Relaxed structures: Al0.6875Ga0.3125N/Al0.5625Ga0.4375N on AlN(0001)

Each layer is strained to the substrate's lattice, and an alloy is one quasirandom cell.

A superlattice of the two layers (33 Al, 15 Ga and 48 N atoms), relaxed in r2SCAN:
96
Lattice="6.204 0 0 -3.102 5.3728 0 0 0 30.4918" pbc="T T T"
N 3.063 1.809 0.615
N 1.549 4.432 0.611
N -1.551 4.477 0.626
N 0.035 1.809 0.68
Al 3.102 3.581 1.241
Al 1.558 0.887 1.258
Ga 4.643 0.886 1.261
Al -0.002 3.59 1.257
N 3.101 3.581 3.142
N 1.556 0.892 3.155
N 4.648 0.891 3.215
N 0.001 3.587 3.157
Al 0.007 1.793 3.755
Al 3.096 1.797 3.771
Al -1.554 4.475 3.76
Al 1.555 4.468 3.777
N 0.005 1.791 5.641
N 3.098 1.831 5.665
N -1.586 4.459 5.655
N 1.586 4.454 5.675
Ga 1.552 0.892 6.333
Ga 4.653 0.898 6.322
Ga -0.005 3.582 6.324
Al 3.107 3.581 6.319
N 3.142 3.562 8.221
N 1.552 0.893 8.301
N 4.655 0.935 8.286
N -0.035 3.562 8.28
Al 0.005 1.792 8.891
Al 3.1 1.799 8.88
Al -1.556 4.475 8.887
Ga 1.559 4.471 8.885
N 0.035 1.812 10.784
N 3.068 1.816 10.777
N 1.554 4.438 10.837
N -1.553 4.476 10.795
Al 1.552 0.894 11.407
Ga 4.653 0.904 11.429
Al -0.008 3.581 11.418
Al 3.11 3.58 11.422
N 1.552 0.894 13.309
N -0.004 3.582 13.316
N 3.107 3.582 13.316
N 4.653 0.898 13.384
Al 0.01 1.796 13.935
Al 3.093 1.797 13.934
Al -1.551 4.478 13.928
Al 1.552 4.466 13.928
N 0.037 1.813 15.826
N 3.064 1.816 15.819
N 1.553 4.433 15.82
N -1.553 4.477 15.833
Al 1.554 0.893 16.444
Ga 4.65 0.895 16.447
Al -0.002 3.586 16.447
Al 3.104 3.583 16.454
N 1.585 0.876 18.334
N -0.002 3.622 18.344
N 4.619 0.879 18.398
N 3.104 3.582 18.364
Ga 0.008 1.793 18.989
Al 3.093 1.794 18.98
Al -1.552 4.483 18.972
Al 1.551 4.473 18.973
N 0.034 1.772 20.938
N 3.064 1.771 20.877
N -1.552 4.522 20.876
N 1.549 4.48 20.864
Ga 3.104 3.581 21.537
Al 1.557 0.895 21.552
Ga 4.644 0.897 21.559
Ga -0.005 3.589 21.55
N 1.554 0.933 23.462
N 4.651 0.934 23.53
N -0.003 3.547 23.501
N 3.105 3.544 23.489
Al 0.009 1.787 24.122
Al 3.093 1.789 24.124
Ga -1.553 4.485 24.139
Ga 1.553 4.474 24.14
N 0.038 1.809 26.029
N 3.064 1.813 26.025
N 1.554 4.437 26.091
N -1.553 4.478 26.103
Al 1.553 0.898 26.674
Ga 4.651 0.903 26.678
Al -0.002 3.578 26.678
Al 3.105 3.575 26.688
N 1.587 0.876 28.569
N 4.62 0.878 28.634
N -0.002 3.618 28.572
N 3.105 3.578 28.594
Ga 0.01 1.794 29.226
Al 3.094 1.795 29.215
Al -1.551 4.476 29.206
Al 1.552 4.465 29.206
